Relaxed surfaces of Zr4GaN2 (Cmcm)

Miller indices refer to the conventional cell with roughly a = 3.4 Å, b = 11.2 Å, c = 11.7 Å. A slab's termination, or an adsorbate's site, needn't be the most stable one. Unless it was free, the lattice is the bulk crystal's, which may come from another functional.

A (130) slab with N added as an adsorbate (Ga6N13Zr24), relaxed in r2SCAN with the first 22 atoms held:
43
Lattice="7.5498 0 0 0 11.583 0 0 0 21.6645" pbc="T T F"
Ga 7.334 8.687 6.024
Zr 2.458 8.687 6.545
Zr 5.2 7.045 6.707
Zr 5.2 10.329 6.707
N 2.995 6.569 6.949
N 2.995 10.805 6.949
N 5.964 0.716 7.25
N 5.964 5.076 7.25
Zr 0.667 5.874 7.256
Zr 0.667 11.501 7.256
Ga 1.594 2.896 7.368
Zr 6.449 2.896 7.605
Zr 3.789 1.191 7.669
Zr 3.789 4.6 7.669
Zr 0.174 8.687 8.84
Ga 5.065 8.687 8.907
Zr 2.886 7.077 9.189
Zr 2.886 10.298 9.189
N 0.66 6.52 9.349
N 0.66 10.855 9.349
Zr 5.974 0 9.582
Zr 5.974 5.792 9.582
N 3.732 0.731 9.826
N 3.732 5.061 9.826
Zr 1.499 1.286 9.997
Zr 1.5 4.506 9.997
Zr 4.221 2.896 10.275
Ga 6.864 2.897 10.266
Zr 0.592 6.991 11.491
Zr 0.591 10.384 11.491
Zr 5.469 8.688 11.551
Ga 2.78 8.688 11.821
Zr 3.761 0.098 11.913
Zr 3.761 5.696 11.912
N 5.98 6.531 11.908
N 5.98 10.845 11.907
N 1.41 0.756 12.152
N 1.411 5.037 12.152
Zr 6.786 1.294 12.539
Zr 6.786 4.5 12.54
Zr 1.828 2.897 12.769
Ga 4.479 2.895 13.001
N 7.548 2.897 13.621

A (130) slab with N added as an adsorbate (Ga6N13Zr24), relaxed in r2SCAN with the first 22 atoms held:
43
Lattice="7.5498 0 0 0 11.583 0 0 0 21.6645" pbc="T T F"
Ga 7.334 8.687 6.024
Zr 2.458 8.687 6.545
Zr 5.2 7.045 6.707
Zr 5.2 10.329 6.707
N 2.995 6.569 6.949
N 2.995 10.805 6.949
N 5.964 0.716 7.25
N 5.964 5.076 7.25
Zr 0.667 5.874 7.256
Zr 0.667 11.501 7.256
Ga 1.594 2.896 7.368
Zr 6.449 2.896 7.605
Zr 3.789 1.191 7.669
Zr 3.789 4.6 7.669
Zr 0.174 8.687 8.84
Ga 5.065 8.687 8.907
Zr 2.886 7.077 9.189
Zr 2.886 10.298 9.189
N 0.66 6.52 9.349
N 0.66 10.855 9.349
Zr 5.974 0 9.582
Zr 5.974 5.792 9.582
N 3.773 0.743 9.842
N 3.723 5.061 9.827
Zr 1.544 1.287 9.991
Zr 1.472 4.495 9.976
Ga 6.861 2.854 10.268
Zr 4.226 2.931 10.488
Zr 0.576 6.925 11.53
Zr 5.504 8.708 11.549
Zr 0.655 10.333 11.476
Ga 2.803 8.665 11.795
Zr 3.706 0.076 11.923
Zr 3.714 5.776 11.893
N 5.956 6.489 11.885
N 6.039 10.852 11.894
N 1.481 0.766 12.219
N 1.357 5.027 12.211
Zr 6.911 1.168 12.45
Zr 6.51 4.434 12.454
Zr 2.102 3 12.657
N 4.196 3.981 12.738
Ga 4.726 2.288 13.49
